Relaxed surfaces of Ti5Si4 (Pnma)

Miller indices refer to the conventional cell with roughly a = 6.5 Å, b = 12.5 Å, c = 6.6 Å. A slab's termination, or an adsorbate's site, needn't be the most stable one. Unless it was free, the lattice is the bulk crystal's, which may come from another functional.

A (231) slab (80 Si and 100 Ti atoms), relaxed in r2SCAN:
180
Lattice="14.7439 0 0 -3.0889 15.3657 0 0 0 27.0381" pbc="T T F"
Ti -1.996 14.903 7.366
Si 8.684 11.993 7.651
Ti 3.888 13.393 7.874
Si 8.181 0.161 8.015
Ti 10.305 13.748 8.243
Si 11.667 0.246 8.293
Si 9.78 3.551 8.262
Ti 1.101 2.413 8.448
Si 6.1 4.489 8.356
Ti 5.532 0.302 8.497
Si 13.933 0.84 8.454
Si 6.832 8.051 8.46
Si 3 0.651 8.584
Si 2.954 8.094 8.568
Si 5.081 11.408 8.575
Si -2.216 12.718 8.668
Ti 7.498 2.552 8.794
Ti 1.989 5.707 8.84
Ti 13.218 6.367 8.804
Ti 10.643 10.631 8.813
Ti 0.347 13.478 8.829
Ti 12.256 2.872 8.907
Ti 0.436 8.264 8.923
Ti 6.936 13.634 8.89
Ti 8.299 5.811 9.013
Ti 4.965 6.54 9.012
Si 12.541 8.724 8.992
Si 9.021 8.469 9.127
Ti 4.066 3.086 9.222
Si 11.071 5.276 9.212
Ti 7.395 10.536 9.203
Ti 2.549 10.737 9.17
Si -0.27 4.273 9.344
Ti 9.867 1.264 9.665
Ti -0.9 10.838 9.681
Ti 4.885 9.176 9.926
Si 2.608 13.458 9.925
Si 9.112 12.385 9.959
Ti -2.154 15.032 10.067
Ti 4.374 15.25 10.491
Si 2.22 1.803 10.601
Si 5.716 1.805 10.602
Si 3.749 5.145 10.731
Si 0.271 6.257 10.676
Ti 9.771 3.892 10.848
Ti 10.69 7.32 10.763
Ti 14.296 2.053 10.863
Si 0.91 9.717 10.941
Ti 9.206 14.994 10.905
Ti 7.284 7.913 11.022
Si 11.782 9.853 11.032
Si -0.885 13.042 11.016
Ti 6.352 4.494 11.124
Ti 4.783 12.216 11.066
Si 11.737 2.162 11.219
Ti 1.519 4.147 11.203
Ti 0.933 15.237 11.176
Si 7.92 2.273 11.277
Ti 2.463 7.547 11.253
Ti 9.239 10.007 11.259
Si 6.571 14.46 11.312
Ti 12.804 4.769 11.423
Ti -1.047 8.199 11.369
Ti 11.275 12.443 11.402
Si 5.083 6.98 11.603
Si 3.159 10.177 11.619
Si 6.551 10.232 11.573
Si 8.503 5.835 11.706
Ti 1.384 12.154 11.652
Ti 7.812 12.428 12.048
Ti 3.935 2.886 12.152
Si 3.175 13.97 12.297
Si 11.391 15.145 12.3
Ti -1.062 10.808 12.481
Ti 9.769 1.306 12.638
Si 9.108 7.895 12.9
Ti 1.475 1.565 12.994
Si -0.269 3.497 13.021
Si 11.015 3.487 13.024
Si 12.503 6.786 13.073
Ti 6.313 1.288 13.241
Ti 8.357 3.704 13.336
Ti 3.862 5.564 13.281
Ti 4.795 8.963 13.285
Si 9.691 11.4 13.339
Si 7.956 14.668 13.365
Ti 0.359 6.143 13.487
Ti 1.377 9.567 13.459
Si 5.832 11.501 13.45
Ti -1.172 13.855 13.453
Ti 12.826 1.511 13.585
Si 5.823 3.865 13.588
Ti 10.278 5.798 13.58
Ti 11.296 9.223 13.551
Si 3.699 0.698 13.673
Si 1.964 3.965 13.7
Ti 3.297 11.662 13.702
Ti 6.86 6.402 13.753
Ti 7.793 9.802 13.757
Ti 5.342 14.078 13.797
Si -0.848 8.579 13.966
Si 0.64 11.878 14.014
Si 11.924 11.869 14.017
Ti 10.18 13.8 14.044
Si 2.547 7.471 14.138
Ti 1.886 14.06 14.4
Ti 12.717 4.558 14.557
Si 0.264 0.221 14.738
Si 8.48 1.395 14.741
Ti 7.72 12.48 14.886
Ti 3.843 2.938 14.99
Si 3.152 9.531 15.332
Ti 10.271 3.212 15.386
Si 8.496 5.188 15.419
Si 6.572 8.386 15.435
Si 5.104 5.134 15.465
Ti 0.38 2.922 15.636
Ti -1.149 10.597 15.615
Si 5.084 0.905 15.726
Ti 12.702 7.167 15.669
Ti 2.415 5.359 15.779
Ti 9.192 7.819 15.786
Ti 10.136 11.219 15.835
Si 3.735 13.093 15.761
Si -0.083 13.203 15.819
Ti 10.722 0.129 15.863
Ti 5.303 10.872 15.915
Si 12.54 2.324 16.022
Ti 6.872 3.15 15.972
Si -0.127 5.512 16.006
Ti 4.371 7.453 16.016
Ti 2.448 0.372 16.133
Si 10.745 5.649 16.097
Ti 1.884 11.474 16.19
Ti -2.641 13.313 16.175
Ti 0.965 8.045 16.275
Si 7.906 10.221 16.308
Si 11.384 9.109 16.362
Si 5.939 13.561 16.436
Si 9.435 13.563 16.437
Ti 7.281 0.116 16.547
Ti 13.808 0.334 16.971
Si 9.047 1.908 17.113
Si 2.543 2.98 17.079
Ti 6.77 6.189 17.112
Ti 12.555 4.528 17.357
Ti 1.788 14.101 17.373
Si 11.925 11.092 17.694
Ti 4.26 4.83 17.835
Si 0.584 10.09 17.826
Ti 7.589 12.28 17.816
Ti 9.106 4.629 17.868
Si 2.634 6.897 17.911
Si -0.886 6.641 18.046
Ti 6.69 8.825 18.026
Ti 3.356 9.554 18.025
Ti 4.719 1.732 18.148
Ti 11.219 7.102 18.116
Ti -0.601 12.493 18.131
Ti 11.308 1.888 18.209
Ti 1.012 4.735 18.225
Ti -1.563 8.999 18.234
Ti 9.666 9.659 18.198
Ti 4.157 12.814 18.244
Si 13.871 2.648 18.37
Si 6.574 3.958 18.463
Si 8.701 7.272 18.47
Si 8.655 14.715 18.454
Ti 6.123 15.064 18.541
Si 4.823 7.314 18.578
Ti 10.554 12.953 18.59
Si -2.278 14.525 18.584
Si 5.555 10.876 18.682
Si -0.012 15.119 18.745
Ti 1.35 1.617 18.795
Si 1.875 11.815 18.776
Si 3.474 15.205 19.023
Ti 7.767 1.973 19.164
Si 2.97 3.373 19.387
Ti 13.651 0.463 19.672

A (132) slab (80 Si and 100 Ti atoms), relaxed in r2SCAN with the first 65 atoms held:
180
Lattice="14.5676 0 0 2.7717 15.4261 0 0 0 26.6084" pbc="T T F"
Ti 9.213 0.95 11.148
Ti 13.001 4.372 11.148
Si 3.723 6.266 11.173
Ti 10.576 8.657 11.157
Ti 13.907 13.947 11.218
Ti 0.985 0.376 11.299
Si 6.685 1.706 11.339
Ti 4.796 3.772 11.337
Si 1.866 9.445 11.301
Ti 6.204 11.491 11.328
Si 11.359 13.826 11.391
Si 14.844 2.75 11.525
Ti 15.898 11.87 11.456
Si 7.823 13.707 11.561
Ti 12.544 11.546 11.918
Ti 10.622 5.679 12.012
Si 6.056 8.83 12.181
Si 8.275 9.978 12.219
Ti 3.709 13.128 12.388
Ti 1.787 7.261 12.482
Si 6.508 5.1 12.839
Si 11.283 0.631 12.875
Ti 13.001 6.938 12.944
Si 2.973 4.981 13.009
Si 4.874 1.675 13.061
Ti 10.575 3.005 13.101
Ti 8.127 7.316 13.072
Si 12.465 9.362 13.098
Ti 9.535 15.036 13.063
Ti 14.992 4.86 13.182
Ti 3.755 10.151 13.243
Si 10.608 12.542 13.227
Ti 2.347 2.431 13.252
Ti 15.898 14.436 13.251
Si 8.763 4.694 13.418
Si 14.356 12.422 13.397
Ti 7.221 2.681 13.564
Si 12.511 4.575 13.589
Ti 4.796 6.966 13.572
Ti 8.127 12.257 13.634
Ti 6.204 14.686 13.563
Si 10.654 7.755 13.717
Ti 14.992 9.801 13.743
Ti 12.544 14.112 13.714
Si 0.905 0.015 13.755
Ti 13.584 2.081 13.752
Si 5.579 12.136 13.806
Si 9.064 1.06 13.941
Ti 10.118 10.179 13.871
Si 16.611 12.017 13.977
Ti 6.765 9.855 14.334
Ti 4.842 3.988 14.427
Si 14.844 7.139 14.597
Si 2.495 8.287 14.634
Ti 12.497 11.438 14.804
Ti 10.575 5.571 14.897
Si 0.729 3.409 15.254
Si 8.275 14.367 15.29
Si 11.76 3.29 15.425
Ti 7.221 5.247 15.36
Ti 4.795 1.314 15.517
Ti 2.347 5.625 15.488
Si 6.685 7.671 15.514
Ti 3.755 13.345 15.479
Si 16.434 15.411 15.476
Si 5.008 13.115 7.342
Si 2.892 12.138 7.428
Ti 12.613 1.186 7.665
Ti 13.277 10.508 7.667
Si 3.474 8.566 8.041
Si 1.855 4.882 8.137
Si 14.581 8.417 8.08
Si 8.392 4.119 8.163
Ti 9.983 10.319 8.205
Si 4.907 0.653 8.271
Ti 7.56 6.437 8.319
Si 9.412 12.765 8.329
Si 8.589 0.216 8.438
Si 5.708 8.117 8.426
Ti 12.051 8.303 8.354
Ti 10.029 2.3 8.485
Ti 5.023 10.733 8.482
Ti 3.808 3.045 8.563
Ti 14.004 5.83 8.633
Si 9.596 7.872 8.646
Ti 15.447 13.531 8.616
Ti 2.431 0.305 8.747
Si 12.403 3.494 8.685
Ti 4.149 6.027 8.708
Ti 6.94 2.035 8.886
Ti 16.366 10.346 8.856
Ti 6.959 13.584 8.89
Si 13.622 15.314 8.942
Si 14.403 0.158 8.956
Ti 14.939 2.744 8.973
Si 7.659 11.215 8.998
Si 6.07 4.412 9.069
Ti 10.537 5.44 9.117
Ti 11.92 13.082 9.103
Ti 1.82 7.347 9.511
Ti 3.732 13.237 9.547
Si 14.064 11.648 9.746
Si 11.832 10.498 9.78
Ti 7.579 8.945 9.927
Ti 9.484 14.811 9.878
Si 12.297 6.818 10.406
Si 2.476 2.292 10.516
Ti 4.225 8.624 10.542
Ti 12.52 1.311 10.595
Si 8.762 6.695 10.604
Si 10.67 3.325 10.655
Ti 1.764 4.696 10.687
Ti 6.208 6.555 10.729
Ti 13.901 9.014 10.672
Si 3.671 11.052 10.738
Ti 4.364 0.698 10.803
Si 16.389 14.272 10.841
Ti 8.143 4.106 10.879
Ti 9.568 11.798 10.873
Si 5.578 14.135 10.946
Si 14.551 6.41 11.035
Ti 9.202 3.168 15.639
Ti 11.107 0.737 15.714
Ti 12.563 8.454 15.652
Si 4.845 10.854 15.671
Ti 10.124 12.745 15.74
Si 8.572 10.701 15.787
Si 2.999 2.995 15.897
Ti 14.979 13.006 15.938
Ti 1.416 0.996 16.017
Si 6.693 2.856 15.992
Ti 13.569 5.313 15.953
Si 4.879 6.043 16.117
Ti 9.22 8.098 16.144
Ti 2.35 10.564 16.083
Ti 6.795 12.42 16.133
Ti 7.822 0.398 16.25
Si 14.361 10.418 16.211
Si 12.456 13.8 16.17
Ti 4.33 8.488 16.259
Si 6.08 14.82 16.282
Si 10.83 10.287 16.413
Ti 13.632 2.303 16.927
Ti 15.53 8.156 16.89
Si 11.287 6.619 17.034
Si 9.062 5.48 17.06
Ti 6.732 9.755 17.313
Ti 4.814 3.915 17.372
Ti 11.186 4.029 17.715
Ti 12.587 11.679 17.705
Si 2.49 12.697 17.745
Ti 1.491 3.459 17.82
Si 15.478 5.876 17.844
Ti 8.185 14.39 17.838
Si 5.914 1.59 17.946
Si 9.529 1.771 17.859
Ti 6.8 6.771 17.921
Ti 16.194 15.069 17.935
Ti 3.35 1.347 18.026
Ti 7.772 3.549 18.132
Ti 4.413 11.09 18.118
Ti 3.462 6.469 18.21
Si 13.521 9.245 18.17
Ti 9.119 11.274 18.192
Si 10.721 13.633 18.164
Ti 4.746 14.063 18.235
Si 2.85 9.009 18.349
Si 11.778 1.459 18.408
Ti 13.098 14.807 18.363
Si 13.685 4.343 18.493
Ti 11.069 8.806 18.469
Ti 15.563 10.674 18.49
Si 0.868 1.049 18.567
Ti 13.144 6.798 18.601
Si 8.53 8.679 18.741
Si 6.709 12.248 18.685
Si 14.736 12.991 18.651
Si 5.08 8.488 18.789
Ti 9.833 6.599 19.147
Ti 7.75 0.514 19.16

A (113) slab (80 Si and 100 Ti atoms), relaxed in r2SCAN with the first 66 atoms held:
180
Lattice="14.2066 0 0 5.3166 18.5386 0 0 0 25.0945" pbc="T T F"
Si 1.923 3.809 10.623
Si 5.084 5.759 10.599
Si 13.936 8.389 10.603
Ti 10.17 12.559 10.639
Ti 12.317 0.588 10.7
Si 8.55 4.758 10.736
Si 3.195 7.388 10.74
Si 6.357 9.338 10.716
Ti 10.835 3.648 10.777
Ti 3.741 10.193 10.8
Ti 17.199 16.314 10.822
Si 3.404 0.605 10.921
Ti 7.438 7.026 10.87
Ti 16.465 13.235 10.925
Ti 14.438 10.835 11.073
Si 5.405 17.474 11.052
Ti 12.956 13.895 11.15
Si 12.957 16.497 11.16
Ti 7.209 11.856 11.436
Si 10.032 1.388 11.47
Si 9.85 8.044 11.472
Ti 5.727 14.898 11.561
Ti 13.796 3.64 11.839
Si 9.673 10.495 11.928
Si 9.491 17.151 11.931
Ti 12.314 6.682 11.964
Si 6.566 2.041 12.24
Ti 6.567 4.644 12.25
Si 14.118 1.065 12.348
Ti 5.085 7.704 12.327
Ti 3.058 5.304 12.475
Ti 12.086 11.512 12.53
Si 16.119 17.933 12.479
Ti 2.324 2.224 12.578
Ti 15.783 8.346 12.6
Ti 8.688 14.89 12.624
Si 13.166 9.2 12.684
Si 16.328 11.15 12.66
Si 10.973 13.781 12.664
Ti 7.206 17.95 12.701
Ti 9.353 5.98 12.761
Ti 7.872 9.04 12.838
Si 5.587 10.149 12.798
Si 14.439 12.78 12.802
Si 17.6 14.73 12.777
Ti 8.919 3.167 12.883
Ti 4.474 12.418 12.931
Ti 14.984 15.585 12.862
Ti 8.186 0.088 12.986
Si 14.648 5.997 12.982
Si 11.332 4.327 13.114
Ti 11.474 16.226 13.134
Ti 4.676 0.748 13.211
Si 4.677 3.35 13.221
Si 7.068 6.779 13.531
Si 6.887 13.436 13.533
Ti 18.452 17.248 13.497
Ti 11.654 1.751 13.622
Ti 10.832 9.032 13.9
Si 1.212 4.004 13.992
Ti 9.351 12.074 14.025
Si 6.71 15.886 13.989
Si 3.603 7.433 14.301
Ti 3.604 10.035 14.311
Si 11.155 6.456 14.409
Ti 16.329 13.095 14.388
Si 7.316 15.982 7.537
Si 15.271 6.491 7.742
Si 6.879 18.262 7.874
Si 10.961 8.737 8.132
Si 3.711 9.876 8.105
Ti 10.716 11.257 8.145
Ti 9.4 14.475 8.142
Ti 3.666 12.466 8.155
Ti 16.352 15.386 8.242
Ti 3.862 0.671 8.32
Si 7.631 7.442 8.327
Ti 13.523 9.911 8.444
Si 2.76 2.985 8.533
Ti 14.71 4.17 8.488
Si 10.215 16.89 8.488
Si 7.745 0.291 8.555
Si 6.043 1.985 8.565
Ti 12.992 7.231 8.613
Ti 6.37 13.836 8.58
Si 16.896 17.821 8.595
Si 9.318 4.013 8.656
Ti 5.981 10.87 8.687
Ti 14.396 13.137 8.743
Si 11.752 13.681 8.742
Ti 12.718 16.061 8.684
Ti 5.066 16.75 8.674
Ti 10.369 1.561 8.813
Si 8.302 12.071 8.782
Ti 6.884 5.013 8.891
Ti 3.066 5.493 8.955
Si 15.959 11.092 8.993
Ti 5.152 7.904 9.069
Ti 15.959 8.485 9.071
Si 12.898 2.671 9.396
Ti 10.033 6.491 9.426
Si 18.331 14.542 9.464
Ti 8.716 9.543 9.585
Si 12.621 5.114 9.825
Si 12.494 11.754 9.868
Ti 1.093 1.283 9.96
Ti 7.894 16.753 9.974
Ti 14.809 17.824 10.104
Ti 7.975 2.295 10.181
Si 14.851 15.228 10.167
Si 8.134 14.161 10.338
Si 4.921 12.503 10.38
Ti 15.039 6.112 10.48
Ti 11.641 9.51 10.523
Ti 10.598 15.367 10.517
Ti 11.258 18.414 10.487
Ti 4.544 2.956 10.567
Ti 14.309 10.706 14.55
Si 7.85 4.792 14.563
Ti 12.842 13.722 14.625
Ti 9.115 16.923 14.565
Si 2.647 0.673 14.689
Ti 14.569 1.778 14.691
Ti 13.562 7.617 14.666
Si 10.169 14.563 14.721
Si 13.387 16.551 14.717
Ti 13.133 4.785 14.819
Si 9.3 1.598 14.856
Ti 6.715 2.457 14.906
Ti 6.396 11.388 14.875
Ti 4.923 14.416 14.945
Si 16.832 15.519 14.904
Si 11.505 18.206 14.938
Ti 5.297 5.514 14.992
Ti 5.966 8.571 14.953
Ti 15.73 17.82 14.991
Si 8.432 9.747 15.131
Si 11.645 11.439 15.068
Ti 3.246 3.104 15.28
Si 15.924 8.701 15.307
Ti 10.153 4.056 15.433
Ti 1.749 6.103 15.375
Ti 8.66 7.173 15.544
Si 12.824 0.274 15.636
Si 4.06 12.174 15.6
Ti 7.842 14.389 15.885
Si 12.433 9.398 15.99
Ti 6.527 17.447 16.029
Si 12.522 2.718 16.088
Ti 14.799 15.438 16.402
Ti 11.387 15.998 16.369
Si 14.809 12.833 16.466
Ti 13.523 18.453 16.536
Ti 4.307 0.4 16.558
Ti 15.078 3.828 16.663
Ti 11.557 7.187 16.701
Si 4.795 10.242 16.737
Ti 16.373 10.79 16.73
Si 8.257 11.878 16.707
Si 1.896 1.388 16.794
Ti 3.863 7.836 16.78
Ti 10.205 10.155 16.819
Ti 10.57 13.06 16.763
Si 5.183 3.4 16.865
Si 3.49 5.091 16.926
Si 13.858 6.121 16.895
Ti 17.783 16.7 16.86
Ti 10.743 1.201 16.981
Si 8.555 2.469 16.972
Si 6.383 7.036 16.985
Ti 17.246 14.015 17.034
Ti 7.318 4.687 17.061
Si 8.912 16.509 17.119
Ti 14.407 8.57 17.225
Ti 7.134 9.487 17.276
Ti 12.893 11.456 17.301
Ti 5.833 12.676 17.331
Si 12.839 14.047 17.332
Si 5.604 15.196 17.334
Si 15.507 17.419 17.739

A (112) slab (64 Si and 80 Ti atoms), relaxed in r2SCAN with the first 56 atoms held:
144
Lattice="14.2066 0 0 -5.9267 13.3075 0 0 0 26.8624" pbc="T T F"
Si -4.356 11.275 11.229
Ti 6.158 0.786 11.267
Ti 2.324 5.354 11.42
Ti 8.186 3.181 11.493
Ti 6.567 7.795 11.471
Ti -1.892 9.854 11.504
Ti 13.136 1.739 11.784
Ti 4.676 3.798 11.817
Ti 3.058 8.412 11.795
Ti 8.919 6.239 11.868
Ti 5.085 10.807 12.021
Si 1.393 0.318 12.059
Si 4.677 6.367 12.23
Ti 9.353 9.036 12.183
Si -2.875 7.349 12.275
Ti 11.654 4.725 12.379
Si 0.441 9.019 12.404
Ti 1.576 11.398 12.39
Si -1.041 12.23 12.606
Ti 7.872 12.048 12.733
Ti 3.806 1.23 12.811
Si 8.048 0.852 12.884
Si 5.587 13.15 12.865
Si 1.212 6.893 13.093
Si 7.068 9.707 13.067
Ti 10.401 2.063 13.348
Si 6.159 2.44 13.276
Si 2.693 3.451 13.295
Ti 0.408 4.553 13.427
Si 9.321 4.371 13.554
Ti 6.704 5.202 13.77
Si 7.839 7.582 13.756
Ti -3.374 11.875 13.781
Si -3.052 9.252 13.885
Si 3.603 10.233 13.929
Ti -1.073 7.564 13.977
Si 12.813 2.975 14.101
Ti 3.195 5.794 14.139
Ti -0.639 10.362 14.292
Ti 3.604 12.803 14.342
Ti 1.071 1.553 14.375
Ti 5.222 8.188 14.364
Ti 6.021 0.112 14.667
Ti 10.172 6.747 14.656
Ti 1.713 8.805 14.689
Ti 5.956 11.246 14.739
Ti 8.049 2.506 14.892
Si -1.57 5.325 14.93
Ti 12.317 0.736 15.054
Si 1.714 11.374 15.102
Si 8.368 12.356 15.146
Si 3.404 0.718 15.275
Ti 4.539 3.098 15.261
Ti 8.691 9.733 15.25
Si 1.923 3.929 15.477
Ti 10.835 3.747 15.604
Si 1.052 10.344 7.31
Si 2.753 6.663 7.594
Ti 0.542 7.907 7.705
Si -3.301 12.42 8.061
Si 9.605 0.355 8.19
Ti 3.011 9.102 8.339
Ti -1.239 10.9 8.319
Ti 2.439 1.618 8.43
Si -1.198 6.237 8.414
Ti 5.233 0.281 8.524
Ti 9.566 2.888 8.649
Ti 1.097 4.92 8.84
Ti 11.874 1.213 8.933
Ti 1.771 12.097 8.947
Ti 4.896 11.611 8.959
Si -1.604 8.574 9.139
Si 7.651 1.383 9.247
Si 0.007 2.367 9.157
Ti 8.072 5.691 9.174
Ti -3.846 9.999 9.184
Ti 6.095 3.432 9.312
Ti 12.235 4.051 9.318
Si 3.458 3.972 9.398
Ti 4.437 6.354 9.647
Ti -5.394 13.122 9.683
Si 1.916 7.23 9.756
Si 8.63 8.111 9.849
Ti 10.87 6.915 9.852
Si 5.077 9.143 9.879
Ti 0.789 9.516 9.949
Si 4.211 1.888 10.214
Si 10.009 4.648 10.313
Ti 7.481 10.344 10.406
Si -0.264 11.781 10.397
Si 3.111 10.67 10.457
Ti -2.559 12.883 10.533
Si 6.416 12.683 10.645
Ti 9.642 0.176 10.936
Si 10.823 2.513 10.864
Ti 1.871 2.551 11.044
Si -0.135 4.233 11.028
Si 6.57 5.257 11.049
Ti -0.403 6.878 10.959
Ti 0.833 6.261 15.659
Si 8.532 4.84 15.793
Si 5.111 5.858 15.774
Si 10.017 1.414 15.893
Si -1.752 11.877 15.971
Si -0.324 8.494 16.137
Si 3.208 7.454 16.218
Ti 7.435 7.084 16.254
Ti -2.62 9.578 16.306
Si 6.321 9.395 16.435
Ti -0.434 3.564 16.569
Ti 3.73 10.226 16.631
Si 6.537 1.942 16.728
Si 4.864 12.579 16.655
Ti -4.007 12.575 16.839
Si -0.074 0.95 17.021
Si 9.826 7.964 17.016
Ti 0.247 10.822 17.054
Ti 2.258 13.203 17.069
Ti 2.291 2.107 17.23
Ti -1.732 6.523 17.196
Ti 3.127 5.042 17.338
Ti 6.463 4.497 17.362
Ti 7.186 11.702 17.358
Ti 4.753 0.399 17.563
Ti 8.984 2.952 17.647
Ti 5.194 7.505 17.826
Si 9.541 10.382 17.843
Ti 11.581 1.466 17.893
Ti 1.346 7.96 17.937
Si 11.504 4.09 18.048
Ti 9.457 5.687 17.988
Si 4.6 2.906 18.091
Si 0.639 5.452 18.111
Si -1.082 8.886 18.322
Ti 7.769 8.734 18.476
Ti -2.118 11.242 18.512
Si 5.583 9.962 18.668
Si 2.126 10.761 18.685
Si 7.121 6.379 18.969
Si 0.54 12.519 19.005
Ti 4.202 12.046 19.081
Si 9.361 1.089 19.239
Ti 6.861 1.916 19.263
Si 7.874 4.241 19.522

A (241) slab (80 Si and 100 Ti atoms), relaxed in r2SCAN:
180
Lattice="14.7439 0 0 5.7107 17.1904 0 0 0 25.5503" pbc="T T F"
Si 16.782 6.717 7.502
Si 3.951 3.436 7.7
Si 14.855 3.285 7.817
Ti 18.61 11.801 7.828
Ti 7.771 5.82 7.899
Si 15.087 8.379 7.925
Ti 14.461 5.851 8.07
Si 8.966 16.942 8.078
Ti 12.327 3.586 8.183
Si 9.716 4.102 8.171
Ti 4.494 6.031 8.166
Si 12.61 16.003 8.156
Ti 10.343 1.699 8.294
Si 6.136 3.881 8.297
Ti 13.838 1.002 8.39
Si 10.973 12.557 8.394
Ti 2.161 1.887 8.46
Si 6.462 7.862 8.534
Ti 9.736 10.417 8.543
Ti 18.597 14.795 8.457
Ti 5.433 1.196 8.563
Ti 10.849 6.347 8.613
Si 14.423 12.634 8.583
Ti 16.071 10.646 8.699
Si 8.194 0.654 8.839
Ti 8.355 12.786 8.831
Si 5.813 13.1 8.819
Si 16.693 13.183 8.768
Ti 10.334 15.061 8.796
Ti 15.077 15.355 8.871
Ti 2.028 4.616 9.051
Ti 6.908 15.653 9.119
Si 17.286 16.838 9.071
Ti 6.259 10.534 9.4
Si 3.636 9.961 9.548
Si 11.111 8.682 9.566
Ti 12.785 10.877 9.581
Si 12.762 5.38 9.926
Ti 16.736 7.769 9.877
Ti 12.685 13.911 9.85
Si 12.143 1.823 10.138
Ti 7.823 2.925 10.079
Si 8.933 5.455 10.091
Ti 13.438 7.876 10.149
Ti 6.396 5.662 10.246
Ti 8.497 8.065 10.154
Si 0.88 0.742 10.318
Ti 4.431 3.55 10.268
Ti 14.325 3.21 10.536
Si 3.737 5.934 10.533
Ti 18.505 12.403 10.48
Ti 10.87 3.875 10.592
Si 15.039 5.832 10.574
Si 8.493 10.839 10.58
Si 5.058 14.579 10.635
Ti 5.024 8.188 10.672
Si 15.088 9.744 10.718
Si 8.548 14.596 10.682
Ti 12.609 16.704 10.671
Ti 3.485 0.16 10.805
Ti 10.277 12.684 10.895
Ti 17.112 14.854 10.883
Ti 19.104 16.986 10.915
Si 2.217 2.694 10.96
Ti 9.919 0.46 11.078
Si 5.639 1.575 11.233
Ti 10.841 6.635 11.333
Ti 15.127 12.497 11.252
Si 14.558 15.049 11.271
Si 10.753 15.164 11.291
Ti 6.838 12.757 11.514
Si 5.056 10.587 11.697
Si 12.482 12.019 11.807
Ti 10.722 9.798 11.882
Ti 6.76 15.884 12.035
Si 6.267 3.775 12.132
Si 6.857 7.334 12.14
Si 3.028 7.44 12.242
Ti 17.225 10.048 12.18
Si 9.64 2.702 12.442
Ti 1.963 4.9 12.372
Ti 13.261 5.542 12.449
Ti 15.222 7.638 12.4
Ti 7.31 9.822 12.515
Ti 8.443 5.198 12.642
Si 12.581 7.927 12.613
Si 17.316 12.812 12.659
Ti 0.969 1.522 12.793
Ti 4.975 5.795 12.757
Si 9.096 7.904 12.756
Ti 13.805 10.133 12.774
Ti 12.594 14.375 12.776
Si 17.303 16.604 12.794
Ti 12.245 2.119 12.909
Si 9.083 11.695 12.891
Si 13.818 16.58 12.937
Ti 19.089 14.686 13.035
Ti 7.427 1.775 13.101
Si 11.049 4.615 13.108
Ti 3.982 2.417 13.178
Ti 11.176 16.869 13.15
Si 8.627 17.067 13.308
Si 14.421 3.542 13.418
Ti 9.173 14.46 13.37
Si 19.542 17.173 13.41
Ti 4.895 8.624 13.515
Si 13.917 12.488 13.743
Ti 15.677 14.709 13.668
Si 6.599 13.921 13.853
Ti 4.817 11.751 14.037
Ti 9.848 0.682 14.217
Si 15.049 5.742 14.318
Si 15.646 9.344 14.259
Si 11.84 9.459 14.279
Ti 11.271 12.01 14.298
Ti 10.769 6.857 14.472
Si 3.727 4.623 14.591
Ti 7.294 7.522 14.635
Ti 2.46 7.157 14.745
Ti 9.286 9.653 14.667
Ti 16.122 11.824 14.655
Si 11.311 14.764 14.832
Ti 13.789 7.804 14.879
Si 6.597 9.929 14.916
Si 17.851 9.911 14.868
Ti 6.631 16.32 14.879
Si 2.207 1.383 15.017
Si 5.65 1.485 14.977
Ti 9.818 3.441 14.959
Ti 6.363 4.107 15.015
Si 17.906 13.668 14.97
Ti 7.893 12.105 15.071
Si 5.064 6.575 15.233
Ti 14.292 1.655 15.304
Ti 1.513 3.767 15.282
Si 8.545 5.494 15.412
Ti 17.902 16.442 15.396
Ti 12.961 16.631 15.401
Si 11.755 1.862 15.459
Ti 12.865 4.392 15.472
Si 7.926 1.937 15.624
Ti 13.714 10.596 15.7
Ti 9.663 16.739 15.674
Ti 13.614 13.631 15.969
Si 8.019 14.547 16.002
Si 15.288 15.826 15.985
Ti 5.396 13.973 16.15
Ti 4.747 8.854 16.431
Ti 3.916 2.701 16.5
Si 9.113 7.669 16.479
Si 12.494 6.663 16.711
Ti 11.322 9.153 16.68
Si 5.842 11.407 16.732
Ti 18.044 11.721 16.72
Ti 16.065 9.446 16.754
Si 9.706 11.324 16.782
Ti 9.839 0.97 16.938
Ti 10.328 13.862 16.852
Ti 15.255 6.121 16.987
Si 11.976 11.874 16.968
Ti 16.663 14.09 17.007
Si 19.937 16.645 17.016
Ti 3.783 5.43 17.091
Ti 7.802 9.712 17.094
Ti 6.85 6.315 17.16
Si 15.426 11.95 17.156
Si 14.552 3.436 17.253
Ti 10.345 5.618 17.257
Ti 1.45 1.285 17.384
Si 10.972 3.215 17.38
Ti 8.361 3.731 17.367
Si 13.789 8.504 17.395
Ti 6.227 1.466 17.48
Si 2.689 7.565 17.472
Si 11.312 16.129 17.625
Ti 12.917 1.497 17.651
Si 5.833 4.032 17.733
Ti 7.789 12.707 17.723
Si 1.994 3.881 17.851
Si 3.906 0.6 18.048
